Relaxed structures from a DFT study of a C vacancy near the interface of SiO2 on 4H-SiC(11-20)

They can include metastable forms and reference structures, such as a clean host or a free molecule. Learned potentials proposed many of the starting structures, and made any amorphous part.

A periodic cell (C79H4O57Si106, charge -2), relaxed in r2SCAN:
246
Lattice="10.6618 0 0 0 10.0772 0 0.455 0.5969 26.1351" pbc="T T T"
C 8.075 2.209 0.49
C 2.809 2.111 0.591
C 6.332 9.554 0.564
Si 2.738 0.188 0.669
Si 4.551 5.216 0.728
C 4.516 7.101 0.665
Si 6.317 7.655 0.675
Si 1.014 2.694 0.791
Si 6.31 2.756 0.761
C 0.908 4.595 0.778
C 6.305 4.616 0.808
Si 9.883 5.426 0.832
C 9.983 7.307 0.847
C 1.015 9.572 0.832
Si 7.98 0.326 0.867
Si 1.119 7.728 0.954
Si 9.024 2.755 2.128
Si 5.43 0.142 2.151
C 5.456 2.038 2.242
Si 3.699 2.677 2.193
C 3.673 4.561 2.244
C 7.206 7.063 2.222
C 3.649 9.628 2.202
C 0.153 2.135 2.274
C 9.015 4.643 2.28
Si 1.9 5.182 2.298
Si 7.227 5.215 2.311
Si 3.7 7.727 2.27
Si 10.7 0.244 2.356
C 1.969 7.047 2.395
Si 8.947 7.832 2.409
Si 8.384 10.065 3.221
C 8.176 2.035 3.653
C 2.812 2.053 3.75
C 6.375 9.592 3.663
Si 2.816 0.157 3.766
Si 6.404 2.626 3.756
Si 1.035 2.688 3.8
C 6.35 4.536 3.814
C 1.032 4.561 3.835
Si 4.586 5.187 3.783
Si 9.916 5.194 3.822
C 4.598 7.082 3.787
C 9.937 7.059 3.844
Si 6.365 7.74 3.752
C 1.077 9.603 3.811
Si 1.031 7.722 3.853
Si 5.534 0.136 5.231
Si 9.024 2.628 5.236
Si 0.137 0.135 5.309
C 0.15 2.035 5.327
C 5.494 2.033 5.304
Si 3.717 2.661 5.285
C 9.025 4.534 5.335
C 3.702 4.554 5.326
Si 1.928 5.196 5.343
Si 7.258 5.185 5.318
C 7.263 7.083 5.303
Si 3.712 7.718 5.312
Si 9.042 7.732 5.326
C 3.734 9.603 5.302
C 9.06 9.583 5.265
C 1.939 7.088 5.373
C 2.819 2.041 6.837
C 8.147 2.032 6.823
Si 1.035 2.66 6.849
Si 6.377 2.656 6.831
Si 4.599 5.186 6.847
Si 6.382 7.709 6.826
C 6.384 9.591 6.82
Si 2.829 10.222 6.829
Si 8.165 10.212 6.763
C 1.039 4.55 6.88
C 6.37 4.551 6.867
Si 9.921 5.179 6.85
C 4.604 7.08 6.852
C 9.931 7.07 6.877
Si 1.04 7.711 6.877
C 1.053 9.597 6.87
C 0.146 2.042 8.41
C 5.481 2.04 8.39
Si 3.703 2.662 8.365
Si 9.029 2.658 8.36
C 9.036 4.548 8.397
C 3.708 4.552 8.397
Si 1.932 5.185 8.399
Si 7.264 5.185 8.384
C 1.94 7.081 8.415
C 7.268 7.08 8.385
Si 3.716 7.705 8.373
Si 9.044 7.71 8.382
C 3.714 9.592 8.384
C 9.034 9.598 8.372
Si 0.149 10.224 8.382
Si 5.493 10.221 8.352
C 2.807 2.037 9.909
C 8.139 2.042 9.923
Si 1.03 2.667 9.942
Si 6.364 2.663 9.925
C 6.377 4.554 9.939
Si 4.602 5.182 9.921
Si 9.931 5.186 9.915
C 4.61 7.076 9.911
C 9.939 7.082 9.933
Si 1.049 7.709 9.933
Si 6.385 7.707 9.906
C 1.033 9.601 9.943
C 6.367 9.596 9.919
Si 2.814 10.22 9.909
Si 8.146 10.223 9.898
C 1.046 4.555 9.952
Si 3.685 2.658 11.432
Si 3.723 7.693 11.43
Si 5.464 10.23 11.447
C 5.462 2.046 11.485
C 10.79 2.06 11.52
Si 9.019 2.669 11.453
C 3.713 4.542 11.469
C 9.051 4.558 11.462
Si 1.945 5.189 11.477
Si 7.273 5.187 11.46
C 1.947 7.084 11.475
C 7.297 7.085 11.452
Si 9.068 7.716 11.457
C 3.697 9.583 11.464
C 9.025 9.603 11.458
Si 10.801 10.237 11.472
C 2.751 2.016 12.923
C 4.665 7.018 12.914
C 8.099 2.029 12.998
Si 6.345 2.669 13.036
C 6.394 4.553 13.028
Si 4.613 5.14 13.004
Si 9.964 5.212 12.969
C 9.97 7.095 13.014
Si 1.09 7.725 13.017
Si 6.401 7.721 12.956
C 1.016 9.602 13.021
C 6.322 9.611 12.994
Si 2.783 10.213 12.991
Si 8.102 10.208 12.983
Si 1.032 2.706 13.065
C 1.096 4.603 13.06
Si 3.581 2.577 14.442
Si 8.985 2.714 14.442
Si 3.874 7.662 14.409
C 9.05 4.595 14.485
Si 7.299 5.284 14.501
C 7.277 7.145 14.515
C 2.09 7.19 14.55
Si 9.037 7.686 14.531
C 3.738 9.504 14.489
C 9.003 9.541 14.473
Si 10.712 10.201 14.515
C 5.369 2.023 14.572
C 10.729 2.02 14.598
C 3.738 4.481 14.597
Si 2.004 5.308 14.605
Si 5.466 10.204 14.581
H 8.51 9.919 15.376
H 2.886 2.069 15.641
O 0.974 5.037 15.839
O 4.775 7.251 15.753
O 3.074 9.464 15.82
O 6.215 9.455 15.846
O 5.484 2.679 15.89
O 6.449 4.992 15.871
Si 10.028 5.297 15.918
O 9.715 6.908 15.864
O 0.574 9.457 15.876
O 8.449 2.328 15.966
O 0.337 2.409 16.016
Si 4.999 4.271 15.993
Si 6.312 7.808 15.986
Si 1.796 8.395 15.969
Si 9.675 2.792 16.952
O 9.606 4.414 17.226
O 4.363 4.617 17.426
O 1.654 7.611 17.367
O 6.952 7.49 17.454
O 9.639 2.064 18.359
Si 7.158 8.123 18.949
Si 4.552 4.301 18.992
Si 1.719 7.81 18.966
O 8.603 8.869 19.032
O 3.291 8.079 19.233
O 5.85 9.062 19.158
O 3.948 2.856 19.296
O 6.122 4.319 19.351
O 0.615 8.928 19.377
O 3.741 10.47 19.629
O 1.4 6.481 19.842
Si 9.301 2.131 19.938
O 3.768 5.374 19.885
Si 4.404 9.047 19.88
Si 9.831 9.22 20.061
O 7.753 2.474 20.196
O 7.165 7.084 20.176
Si 3.282 1.768 20.259
O 1.684 1.974 20.261
O 9.678 0.682 20.491
O 10.171 3.234 20.727
Si 6.857 3.723 20.672
Si 2.478 5.717 20.796
Si 0.987 2.983 21.324
O 1.777 4.391 21.367
O 7.718 4.892 21.355
O 4.582 8.665 21.433
O 9.76 8.438 21.46
Si 7.163 6.379 21.64
O 5.746 3.3 21.736
O 3.686 1.819 21.813
O 3.01 6.627 22.023
O 5.646 6.397 22.215
Si 4.386 7.398 22.43
Si 4.975 2.247 22.677
O 8.116 7.048 22.748
O 0.993 2.328 22.803
O 5.898 0.967 22.923
Si 8.986 8.405 22.888
O 7.987 9.639 23.124
Si 7.154 0.703 23.923
O 8.027 2.072 23.936
O 4.331 7.933 23.935
O 4.518 2.932 24.041
O 10.015 3.796 24.038
O 10.077 8.361 24.072
Si 0.835 3.17 24.19
O 2.216 4.045 24.326
O 7.592 4.632 24.409
Si 8.612 3.348 24.767
Si 3.619 3.69 25.145
O 6.382 10.41 25.307
Si 3.9 8.388 25.429
O 4.294 5.124 25.53
Si 7.751 5.833 25.522
O 7.405 7.449 25.457
Si 10.235 9.057 25.535
O 3.791 10.024 25.51
O 0.925 9.999 25.59
O 0.748 2.504 25.655
H 6.005 2.896 25.728
O 9.365 5.722 25.698
O 9.116 10.198 25.707
O 2.408 7.792 25.75
H 1.887 5.607 26.051

A periodic cell (C79H4O57Si106, charge -1, net moment 1 μB), relaxed in r2SCAN:
246
Lattice="10.6618 0 0 0 10.0772 0 0.455 0.5969 26.1351" pbc="T T T"
C 8.074 2.207 0.51
Si 2.779 0.168 0.64
C 2.814 2.088 0.589
C 6.341 9.556 0.585
Si 4.562 5.212 0.73
C 4.548 7.095 0.67
Si 6.344 7.659 0.679
Si 1.007 2.635 0.783
Si 6.312 2.771 0.771
C 0.917 4.538 0.789
C 6.322 4.632 0.818
Si 9.907 5.382 0.824
C 10.046 7.248 0.823
C 1.072 9.518 0.769
Si 7.969 0.35 0.935
Si 1.174 7.673 0.919
Si 5.417 0.15 2.148
Si 9.013 2.743 2.135
C 5.455 2.043 2.25
Si 3.695 2.67 2.191
C 3.682 4.552 2.244
C 7.271 7.112 2.228
C 3.65 9.617 2.201
Si 0.096 0.135 2.272
C 0.117 2.051 2.268
C 9.027 4.629 2.285
Si 1.909 5.156 2.297
Si 7.252 5.235 2.313
Si 3.717 7.715 2.265
C 1.989 7.024 2.391
Si 9.068 7.821 2.371
Si 8.179 0.107 3.372
C 2.8 2.046 3.744
C 8.155 2.058 3.689
C 6.344 9.598 3.687
Si 2.807 0.155 3.756
Si 1.017 2.661 3.794
Si 6.378 2.653 3.769
C 1.028 4.54 3.827
C 6.357 4.556 3.812
Si 4.587 5.188 3.784
Si 9.921 5.187 3.824
C 4.615 7.085 3.783
C 9.953 7.059 3.843
Si 1.051 7.701 3.849
Si 6.38 7.733 3.759
C 1.057 9.586 3.789
C 9.023 9.604 5.212
Si 0.126 0.141 5.295
Si 5.497 0.148 5.258
C 0.137 2.035 5.326
C 5.479 2.042 5.308
Si 3.7 2.665 5.287
Si 9.019 2.651 5.265
C 9.024 4.547 5.337
C 3.699 4.555 5.322
Si 1.925 5.185 5.342
Si 7.255 5.192 5.328
C 7.264 7.09 5.306
Si 3.714 7.713 5.313
Si 9.038 7.731 5.318
C 3.712 9.6 5.295
C 1.944 7.079 5.367
C 2.807 2.045 6.834
C 8.136 2.043 6.827
Si 6.364 2.667 6.841
C 4.601 7.084 6.849
Si 6.375 7.713 6.834
C 6.368 9.598 6.819
Si 2.811 10.226 6.828
Si 8.145 10.226 6.765
Si 1.026 2.665 6.854
C 1.032 4.555 6.876
C 6.365 4.558 6.867
Si 4.592 5.189 6.851
Si 9.917 5.189 6.856
C 9.924 7.086 6.865
Si 1.037 7.711 6.872
C 1.032 9.598 6.85
C 5.471 2.047 8.39
C 10.799 2.047 8.406
Si 3.693 2.668 8.369
Si 9.021 2.667 8.369
C 3.701 4.557 8.394
C 9.03 4.558 8.394
Si 1.925 5.19 8.402
Si 7.257 5.192 8.39
C 1.932 7.086 8.408
C 7.262 7.087 8.383
Si 3.708 7.709 8.374
Si 9.036 7.716 8.382
C 3.699 9.597 8.377
C 9.023 9.604 8.354
Si 5.478 10.229 8.361
Si 10.8 10.23 8.379
C 2.798 2.043 9.906
C 8.13 2.049 9.921
Si 1.022 2.673 9.945
Si 6.355 2.671 9.93
C 1.038 4.561 9.948
C 6.37 4.56 9.937
Si 4.594 5.188 9.924
Si 9.925 5.193 9.918
C 4.602 7.082 9.907
C 9.931 7.089 9.926
Si 1.042 7.714 9.932
Si 6.377 7.713 9.91
C 1.023 9.606 9.933
C 6.357 9.602 9.915
Si 2.803 10.226 9.911
Si 8.135 10.231 9.895
Si 3.677 2.665 11.434
C 7.288 7.091 11.448
Si 3.714 7.699 11.431
C 9.016 9.609 11.447
Si 5.454 10.237 11.45
C 5.454 2.053 11.483
C 10.782 2.066 11.516
Si 9.011 2.676 11.456
C 3.705 4.548 11.466
C 9.043 4.565 11.459
Si 1.938 5.196 11.479
Si 7.266 5.193 11.463
C 1.939 7.09 11.469
Si 9.06 7.722 11.457
C 3.688 9.589 11.459
Si 10.792 10.243 11.47
C 2.744 2.022 12.921
C 4.657 7.024 12.911
C 8.092 2.035 12.995
Si 6.339 2.676 13.038
C 6.387 4.559 13.025
Si 4.605 5.147 13.007
Si 9.958 5.218 12.971
C 9.962 7.101 13.009
Si 1.083 7.731 13.017
Si 6.393 7.727 12.957
C 1.008 9.607 13.015
C 6.314 9.617 12.991
Si 2.775 10.219 12.991
Si 8.093 10.214 12.98
Si 1.026 2.712 13.065
C 1.089 4.61 13.057
Si 3.575 2.583 14.443
Si 8.979 2.72 14.441
Si 3.867 7.668 14.409
C 9.044 4.6 14.483
Si 7.294 5.29 14.501
C 2.083 7.196 14.547
C 7.27 7.151 14.511
Si 9.03 7.691 14.53
C 3.73 9.51 14.488
C 8.996 9.546 14.466
Si 10.705 10.207 14.513
C 5.363 2.029 14.571
C 10.723 2.026 14.594
C 3.732 4.487 14.596
Si 1.998 5.314 14.606
Si 5.458 10.211 14.582
H 8.501 9.926 15.367
H 2.877 2.072 15.639
O 0.967 5.042 15.837
O 4.77 7.256 15.751
O 3.067 9.47 15.817
O 6.21 9.46 15.843
O 5.477 2.685 15.888
O 6.444 4.997 15.868
Si 10.021 5.302 15.919
O 9.71 6.914 15.859
O 0.566 9.461 15.871
O 8.444 2.331 15.963
O 0.332 2.415 16.009
Si 4.995 4.277 15.994
Si 6.308 7.813 15.985
Si 1.788 8.401 15.971
Si 9.671 2.795 16.949
O 9.599 4.416 17.224
O 4.362 4.624 17.428
O 6.957 7.493 17.446
O 1.648 7.619 17.369
O 9.643 2.062 18.354
Si 7.167 8.125 18.94
Si 4.555 4.308 18.993
Si 1.72 7.815 18.968
O 8.61 8.875 19.028
O 3.293 8.082 19.232
O 5.857 9.058 19.154
O 3.96 2.86 19.3
O 6.124 4.332 19.355
O 0.62 8.932 19.388
O 3.756 10.474 19.635
O 1.401 6.487 19.847
Si 9.303 2.132 19.93
O 3.768 5.377 19.888
Si 4.412 9.046 19.874
Si 9.833 9.226 20.06
O 7.755 2.473 20.19
O 7.185 7.084 20.168
Si 3.289 1.771 20.256
O 1.691 1.978 20.253
O 9.679 0.687 20.495
O 10.172 3.237 20.72
Si 6.865 3.725 20.666
Si 2.478 5.72 20.797
Si 0.989 2.987 21.311
O 1.778 4.395 21.375
O 7.737 4.887 21.353
O 4.596 8.659 21.429
O 9.75 8.448 21.466
Si 7.174 6.373 21.624
O 5.763 3.3 21.742
O 3.687 1.828 21.815
O 3.016 6.625 22.031
O 5.653 6.374 22.189
Si 4.404 7.384 22.411
Si 4.977 2.254 22.671
O 0.991 2.324 22.791
O 8.105 7.048 22.754
O 5.894 0.971 22.939
Si 8.976 8.403 22.887
O 7.988 9.639 23.161
Si 7.15 0.711 23.926
O 4.391 7.911 23.926
O 8.051 2.059 23.96
O 4.529 2.93 24.048
O 10.027 3.794 24.058
O 10.056 8.363 24.084
Si 0.842 3.152 24.179
O 2.217 4.033 24.337
O 7.594 4.62 24.423
Si 8.625 3.345 24.774
Si 3.624 3.684 25.142
O 6.415 10.434 25.335
Si 3.95 8.364 25.408
O 4.303 5.114 25.542
Si 7.764 5.834 25.52
O 7.44 7.455 25.47
Si 10.266 9.029 25.543
O 0.976 9.946 25.542
O 3.843 10.001 25.492
O 0.755 2.459 25.638
H 6.005 2.919 25.738
O 9.374 5.699 25.703
O 2.468 7.74 25.729
O 9.193 10.179 25.873
H 1.895 5.535 26.054

A periodic cell (C79H4O57Si106, charge -1, net moment 1 μB), relaxed in r2SCAN:
246
Lattice="10.6618 0 0 0 10.0772 0 0.455 0.5969 26.1351" pbc="T T T"
C 8.129 2.229 0.482
Si 2.836 0.195 0.584
C 2.835 2.124 0.566
Si 4.593 5.237 0.724
C 4.589 7.128 0.667
Si 6.399 7.677 0.697
C 1.132 9.554 0.67
C 6.571 9.565 0.689
Si 8.373 0.351 0.809
Si 1.023 2.682 0.763
Si 6.354 2.767 0.751
C 0.928 4.585 0.776
C 6.349 4.641 0.817
Si 9.915 5.434 0.823
C 10.039 7.317 0.793
Si 1.187 7.718 0.882
Si 10.637 0.191 2.002
Si 9.028 2.769 2.121
Si 5.492 0.171 2.164
C 0.122 2.088 2.237
C 5.479 2.06 2.236
Si 3.712 2.692 2.169
C 3.692 4.578 2.232
Si 3.728 7.744 2.246
C 3.693 9.647 2.166
C 9.032 4.655 2.285
Si 1.917 5.192 2.283
Si 7.261 5.253 2.318
C 7.28 7.127 2.256
C 1.988 7.064 2.367
Si 9.046 7.896 2.392
Si 2.758 0.181 3.694
C 2.796 2.071 3.719
C 8.15 2.055 3.69
C 0.95 9.627 3.679
C 6.309 9.61 3.747
Si 8.12 10.141 3.651
Si 1.012 2.682 3.768
Si 6.373 2.671 3.767
C 1.024 4.566 3.811
C 6.354 4.571 3.812
Si 4.581 5.206 3.777
Si 9.917 5.214 3.82
C 4.601 7.103 3.779
C 9.937 7.086 3.842
Si 1.024 7.741 3.814
Si 6.363 7.738 3.773
Si 0.108 0.166 5.26
Si 5.44 0.171 5.275
C 0.128 2.058 5.308
C 5.46 2.062 5.303
Si 3.682 2.685 5.273
Si 9.009 2.673 5.265
C 3.684 4.576 5.313
C 9.015 4.565 5.335
Si 1.91 5.211 5.326
Si 7.244 5.206 5.331
C 1.918 7.109 5.344
C 7.25 7.104 5.318
Si 3.687 7.734 5.3
Si 9.026 7.734 5.334
C 3.65 9.621 5.27
C 9.001 9.618 5.299
Si 2.778 0.168 6.815
Si 8.114 0.171 6.817
C 2.789 2.064 6.823
C 8.119 2.062 6.828
Si 1.011 2.685 6.842
Si 6.344 2.685 6.839
Si 4.574 5.208 6.844
C 4.577 7.104 6.84
Si 6.351 7.729 6.838
C 1.002 9.618 6.829
C 6.332 9.616 6.829
C 1.019 4.575 6.866
C 6.348 4.575 6.865
Si 9.904 5.204 6.856
C 9.908 7.099 6.873
Si 1.019 7.73 6.859
C 5.452 2.064 8.388
C 10.781 2.066 8.395
Si 3.674 2.685 8.362
Si 9.004 2.686 8.37
C 3.684 4.575 8.387
C 9.014 4.575 8.394
Si 1.908 5.207 8.394
Si 7.239 5.208 8.39
C 1.912 7.104 8.398
C 7.242 7.103 8.383
Si 3.687 7.726 8.367
Si 9.016 7.73 8.388
C 3.671 9.615 8.367
C 8.999 9.618 8.377
Si 5.45 10.245 8.367
Si 10.776 10.248 8.369
C 2.78 2.058 9.899
C 8.112 2.065 9.921
Si 1.005 2.689 9.937
Si 6.336 2.686 9.928
C 1.022 4.577 9.941
C 6.352 4.575 9.935
Si 4.577 5.204 9.92
Si 9.908 5.208 9.918
C 4.582 7.098 9.9
C 9.914 7.103 9.927
Si 1.024 7.73 9.925
Si 6.357 7.728 9.91
C 1.002 9.622 9.923
C 6.335 9.618 9.916
Si 2.781 10.242 9.904
Si 8.114 10.246 9.909
Si 3.66 2.679 11.429
C 7.271 7.104 11.444
Si 3.696 7.713 11.426
Si 5.434 10.251 11.45
C 5.437 2.066 11.48
C 10.766 2.08 11.508
Si 8.995 2.691 11.456
C 3.689 4.562 11.463
C 9.027 4.579 11.458
Si 1.922 5.21 11.473
Si 7.249 5.207 11.461
C 1.921 7.104 11.461
Si 9.043 7.735 11.458
C 3.668 9.603 11.452
C 8.998 9.622 11.454
Si 10.774 10.257 11.465
C 2.729 2.035 12.915
C 4.641 7.036 12.904
C 8.076 2.048 12.995
Si 6.322 2.688 13.035
C 6.371 4.571 13.022
Si 4.59 5.159 13.005
Si 9.942 5.231 12.97
C 9.946 7.114 13.008
Si 1.066 7.743 13.01
Si 6.376 7.739 12.952
C 0.991 9.62 13.008
C 6.297 9.63 12.988
Si 2.758 10.232 12.985
Si 8.076 10.227 12.984
Si 1.011 2.724 13.056
C 1.074 4.622 13.052
Si 3.559 2.594 14.439
Si 8.966 2.731 14.441
Si 3.852 7.68 14.402
C 9.029 4.611 14.482
Si 7.278 5.301 14.498
C 2.068 7.207 14.537
C 7.255 7.161 14.503
Si 9.014 7.703 14.529
C 3.714 9.522 14.481
C 8.98 9.559 14.469
Si 10.69 10.217 14.509
C 5.348 2.039 14.566
C 10.712 2.037 14.583
C 3.718 4.497 14.598
Si 1.984 5.326 14.602
Si 5.442 10.221 14.579
H 8.49 9.937 15.373
H 2.864 2.079 15.635
O 4.754 7.265 15.742
O 0.953 5.058 15.832
O 3.052 9.481 15.809
O 6.192 9.468 15.839
O 5.468 2.69 15.882
O 6.43 5.006 15.865
Si 10.006 5.314 15.918
O 9.692 6.925 15.858
O 0.553 9.468 15.865
O 8.445 2.338 15.967
O 0.333 2.432 15.991
Si 4.984 4.281 15.998
Si 6.293 7.82 15.976
Si 1.777 8.409 15.963
Si 9.68 2.803 16.943
O 9.593 4.423 17.222
O 4.366 4.606 17.442
O 6.954 7.488 17.427
O 1.654 7.613 17.354
O 9.69 2.059 18.34
Si 7.182 8.116 18.92
Si 4.573 4.305 19.01
Si 1.736 7.81 18.953
O 8.623 8.872 18.987
O 5.876 9.051 19.142
O 3.31 8.079 19.211
O 3.983 2.865 19.351
O 6.141 4.325 19.369
O 0.636 8.931 19.36
O 3.781 10.47 19.608
O 1.418 6.486 19.837
Si 9.341 2.124 19.916
O 3.792 5.392 19.889
Si 4.429 9.04 19.857
Si 9.844 9.216 20.023
O 7.208 7.069 20.14
O 7.794 2.472 20.156
Si 3.337 1.747 20.29
O 1.739 1.952 20.293
O 9.701 0.673 20.474
O 10.211 3.224 20.709
Si 6.897 3.704 20.666
Si 2.497 5.727 20.793
Si 1.023 2.984 21.313
O 1.808 4.394 21.365
O 7.755 4.877 21.351
O 9.746 8.416 21.411
O 4.612 8.66 21.413
Si 7.182 6.363 21.601
O 5.827 3.228 21.749
O 3.77 1.741 21.841
O 3.025 6.638 22.027
O 5.657 6.36 22.152
Si 4.424 7.384 22.397
Si 5.042 2.209 22.713
O 8.094 7.053 22.735
O 1.026 2.342 22.8
Si 9 8.386 22.847
O 5.954 0.957 23.094
O 8.041 9.642 23.144
O 8.133 2.114 23.907
O 4.438 7.907 23.914
Si 7.291 0.725 23.998
O 4.545 2.969 24.03
O 10.076 3.871 24.034
O 10.125 8.28 24.003
Si 0.875 3.2 24.165
O 2.244 4.083 24.331
O 7.621 4.653 24.414
Si 8.677 3.397 24.745
Si 3.653 3.725 25.127
Si 3.998 8.383 25.39
Si 10.308 9.039 25.422
O 1.03 9.946 25.441
O 4.333 5.153 25.531
Si 7.785 5.856 25.52
O 7.473 7.479 25.477
O 3.944 10.026 25.453
O 9.195 10.216 25.509
O 6.617 10.557 25.475
O 0.774 2.497 25.619
H 6.028 2.953 25.719
O 9.394 5.724 25.701
O 2.512 7.767 25.714
H 1.905 5.588 26.043

A periodic cell (C79H4O57Si106), relaxed in r2SCAN:
246
Lattice="10.6618 0 0 0 10.0772 0 0.455 0.5969 26.1351" pbc="T T T"
C 8.008 2.132 0.311
C 2.832 2.036 0.585
Si 2.844 0.125 0.673
Si 1.012 2.562 0.73
Si 6.289 2.758 0.737
Si 4.566 5.18 0.741
C 4.555 7.058 0.705
C 0.915 4.478 0.78
C 6.327 4.618 0.824
Si 9.906 5.322 0.813
C 10.046 7.225 0.778
Si 6.345 7.689 0.753
C 1.091 9.46 0.764
Si 1.19 7.619 0.906
C 6.496 9.444 1.045
Si 8.966 2.617 2.022
C 0.072 1.95 2.223
Si 3.7 2.62 2.194
Si 0.126 0.068 2.253
Si 5.492 0.101 2.279
C 5.468 2.008 2.261
C 3.679 4.503 2.251
C 9.016 4.525 2.26
Si 1.907 5.103 2.292
Si 7.256 5.173 2.333
C 7.29 7.054 2.293
Si 3.72 7.673 2.284
Si 9.052 7.725 2.303
C 3.682 9.574 2.257
C 1.98 6.975 2.394
C 2.775 2.002 3.745
C 8.134 1.973 3.66
Si 2.798 0.111 3.778
Si 0.986 2.604 3.782
Si 6.341 2.611 3.782
C 1.004 4.488 3.816
C 6.351 4.503 3.831
Si 4.574 5.138 3.796
Si 9.896 5.122 3.803
C 4.608 7.037 3.807
C 9.919 7.038 3.817
Si 1.038 7.643 3.849
Si 6.372 7.674 3.822
C 1.014 9.536 3.791
Si 8.096 10.158 3.783
C 6.334 9.55 3.87
C 0.12 1.988 5.326
C 5.453 2.001 5.333
Si 3.672 2.624 5.304
Si 9.011 2.61 5.272
C 3.68 4.512 5.331
C 9.008 4.501 5.332
Si 1.904 5.133 5.346
Si 3.695 7.663 5.335
Si 9.018 7.655 5.349
C 9.012 9.548 5.315
C 3.674 9.554 5.332
Si 0.126 10.177 5.334
Si 7.234 5.141 5.355
C 1.918 7.031 5.371
C 7.25 7.035 5.356
Si 5.454 10.186 5.374
C 2.785 2.004 6.849
C 8.117 2.003 6.831
Si 1.009 2.626 6.871
Si 6.337 2.631 6.869
C 1.014 4.512 6.881
C 6.345 4.517 6.886
Si 4.57 5.148 6.871
Si 9.901 5.14 6.87
C 4.579 7.043 6.869
C 9.909 7.038 6.878
Si 1.022 7.663 6.89
Si 6.353 7.668 6.882
C 1.01 9.553 6.873
C 6.342 9.556 6.9
Si 2.787 10.187 6.866
Si 8.112 10.189 6.862
C 5.45 2.011 8.413
C 10.778 2.01 8.415
Si 3.671 2.633 8.392
Si 9.003 2.634 8.388
C 3.681 4.521 8.407
C 9.012 4.521 8.403
Si 1.907 5.152 8.418
Si 7.238 5.154 8.416
C 1.912 7.048 8.42
C 7.244 7.048 8.413
Si 3.687 7.672 8.4
Si 9.017 7.672 8.41
C 3.674 9.561 8.406
C 9.007 9.562 8.399
Si 5.451 10.193 8.422
Si 10.781 10.194 8.411
C 2.777 2.011 9.922
C 8.11 2.017 9.931
Si 4.575 5.156 9.944
Si 9.908 5.16 9.936
C 4.583 7.05 9.924
C 9.915 7.055 9.941
Si 6.358 7.68 9.942
Si 2.781 10.195 9.94
Si 8.113 10.199 9.938
Si 1.003 2.642 9.965
Si 6.334 2.641 9.956
C 1.02 4.528 9.958
C 6.351 4.528 9.954
Si 1.024 7.681 9.951
C 1.003 9.573 9.953
C 6.337 9.569 9.955
C 5.433 2.026 11.501
C 10.763 2.039 11.528
Si 3.657 2.639 11.454
Si 8.993 2.65 11.471
C 3.687 4.521 11.478
C 9.025 4.537 11.469
Si 1.921 5.168 11.494
Si 7.249 5.166 11.483
C 1.921 7.062 11.479
C 7.273 7.063 11.467
Si 3.696 7.672 11.451
Si 9.043 7.694 11.478
C 3.669 9.562 11.477
C 8.999 9.58 11.473
Si 5.433 10.211 11.483
Si 10.773 10.217 11.495
C 2.724 2 12.935
C 4.643 7.001 12.921
C 8.071 2.013 13.001
C 6.37 4.537 13.038
Si 4.588 5.125 13.02
Si 9.942 5.197 12.983
C 9.947 7.079 13.021
Si 1.066 7.709 13.03
Si 6.377 7.705 12.977
C 0.989 9.585 13.031
C 6.297 9.596 13.012
Si 2.755 10.198 13.008
Si 8.074 10.193 13.005
Si 1.006 2.69 13.084
Si 6.319 2.656 13.057
C 1.071 4.586 13.067
Si 8.958 2.704 14.445
Si 3.853 7.651 14.418
Si 3.554 2.567 14.461
C 9.029 4.583 14.489
Si 7.279 5.273 14.514
C 7.255 7.134 14.524
C 2.07 7.176 14.548
Si 9.014 7.673 14.545
C 3.715 9.493 14.493
C 8.979 9.527 14.487
Si 10.687 10.186 14.535
C 5.342 2.016 14.587
C 10.7 2.005 14.609
C 3.712 4.47 14.601
Si 1.983 5.296 14.618
Si 5.438 10.2 14.597
H 8.486 9.903 15.391
H 2.848 2.058 15.653
O 0.95 5.022 15.845
O 4.757 7.244 15.757
O 3.05 9.458 15.817
O 5.446 2.674 15.903
O 6.431 4.979 15.877
Si 10.006 5.287 15.928
O 9.698 6.898 15.869
O 0.551 9.433 15.886
O 6.191 9.455 15.853
O 8.404 2.322 15.955
O 0.292 2.401 16.023
Si 4.975 4.272 16
Si 6.291 7.81 15.993
Si 1.781 8.381 15.97
Si 9.622 2.788 16.949
O 9.567 4.408 17.228
O 4.338 4.656 17.419
O 1.693 7.576 17.354
O 6.943 7.526 17.454
O 9.55 2.06 18.35
Si 1.782 7.866 18.937
Si 7.186 8.228 18.909
O 8.65 8.948 18.948
Si 4.586 4.346 18.977
O 5.885 9.179 19.141
O 3.369 8.095 19.19
O 4.117 2.84 19.254
O 6.165 4.463 19.306
O 0.699 9.042 19.25
O 3.672 10.485 19.654
Si 9.269 2.17 19.933
O 3.727 5.339 19.892
O 1.423 6.589 19.869
Si 4.435 9.105 19.859
Si 9.91 9.282 19.943
O 7.201 7.21 20.148
Si 3.315 1.842 20.207
O 1.735 2.148 20.177
O 7.733 2.558 20.25
O 9.704 0.72 20.464
Si 6.884 3.878 20.641
O 10.164 3.291 20.668
Si 2.475 5.779 20.807
Si 0.979 3.079 21.265
O 7.798 5.02 21.314
O 9.928 8.393 21.294
O 1.708 4.508 21.424
O 4.618 8.722 21.421
Si 7.213 6.498 21.595
O 5.699 3.604 21.701
O 3.707 1.944 21.77
O 3.061 6.671 22.028
O 5.704 6.456 22.179
O 6.136 1.208 22.418
Si 4.441 7.44 22.397
Si 5.044 2.394 22.53
O 0.968 2.372 22.733
O 8.123 7.239 22.701
Si 9.141 8.49 22.699
O 8.323 9.879 22.744
Si 7.488 1.06 23.282
O 8.384 2.422 23.378
O 4.433 7.931 23.932
O 4.645 2.837 24.026
O 10.16 8.361 23.954
Si 0.919 3.201 24.121
O 10.202 4.042 24.079
O 2.341 3.979 24.305
O 7.606 4.747 24.346
Si 8.719 3.523 24.551
O 6.967 0.895 24.771
Si 3.728 3.607 25.117
Si 3.995 8.335 25.421
Si 10.299 8.994 25.433
O 4.344 5.062 25.546
Si 7.74 5.883 25.529
O 7.446 7.5 25.528
O 1.01 9.917 25.546
O 3.93 9.976 25.532
O 0.775 2.443 25.555
O 9.208 10.124 25.647
O 9.343 5.705 25.72
O 2.499 7.713 25.724
H 5.888 2.963 25.759
H 1.907 5.456 26.042
Si 7.92 0.913 26.099
